Crystal record: Ca2Ni3Au (R-3m)

This crystal was derived from Ca2Pd3Au (R-3m; itself a constructed crystal) by replacing Pd by Ni.

Our DFT code relaxed the cell in r2SCAN, with our DFT code's soft PAW datasets, plane waves to 500 eV, Gaussian smearing of 0.1 eV. A copy was also relaxed with the hybrid HSE06 (our DFT code), PBEsol (our DFT code) and the machine-learned potential PET-OMat-S.

Computing times, on virtual CPUs of a shared AMD EPYC server
Method | k-points | One run
r2SCAN (our DFT code) | 9×9×9 | 48 s on 1 CPU
PBEsol (our DFT code) | 9×9×9 | 32 s on 1 CPU
v2-sregTM (VASP) | 9×9×9 | not given
r2SCAN+rVV10 (our DFT code) | 9×9×9 | 33 s on 1 CPU
HSE06 (our DFT code) | 7×7×7 | 46 s on 4 CPUs
PET-OMat-S | n/a | under 1 s on 1 CPU
PBEsol+DMFT (w2dynamics) | 10×10×10 | not given
One run is the wall time to compute the 6-atom cell from scratch, at fixed geometry with those k-points, plus any analysis of its bands, orbitals and charges, which differs between methods. DMFT's k-points and times are for primitive cells, which can have fewer atoms, and one run covers its bands and all the iterations of its loop.

The properties listed below are for a state with no moment on Ni. HSE06 tends to make a metal's bands too wide and its moments too large, so a GGA is often nearer to measurement. The density of states is a broadened average over interpolated bands, and can be 20% or more from the value at the Fermi level itself.

The crystal is trigonal, R-3m (No. 166, hexagonal axes), with a = 5.131 Å, c = 13.008 Å. Its sites are Ca 6c (0, 0, 0.3788); Ni 9d (0, 1/2, 1/2); Au 3a (0, 0, 0).

Property | r2SCAN | HSE06 | PBEsol | PET-OMat-S
Formation energy (eV/atom) | −0.283 | −0.221 | −0.317 | −0.334
Volume per atom (Å³) | 16.48 | 16.75 | 16.13 | 16.87
Bulk modulus (GPa) | n/a | 93 | 105 | 94
Density of states at E_F (states/eV per atom) | 0.81 | 0.51 | 0.84 | n/a
Shear modulus (GPa) | n/a | 40 | 48 | 41
Debye temperature from elasticity (K) | n/a | 302 | 326 | 304
Highest phonon at Γ (cm⁻¹) | 234 | 230 | 240 | 225

It has no band gap in r2SCAN, and the states at the Fermi level are mainly Ni d. It has none in HSE06 either. Dynamical mean-field theory (PBEsol+DMFT in w2dynamics; U = 8.5 eV and J = 0.93 eV on Ni d) describes the paramagnet at 600 K. Such results depend on U and J. The paramagnet is a Fermi liquid. It has a mass enhancement of 1.5 and no large unscreened d moment.

At 0 K, r2SCAN finds no imaginary vibration at the zone centre.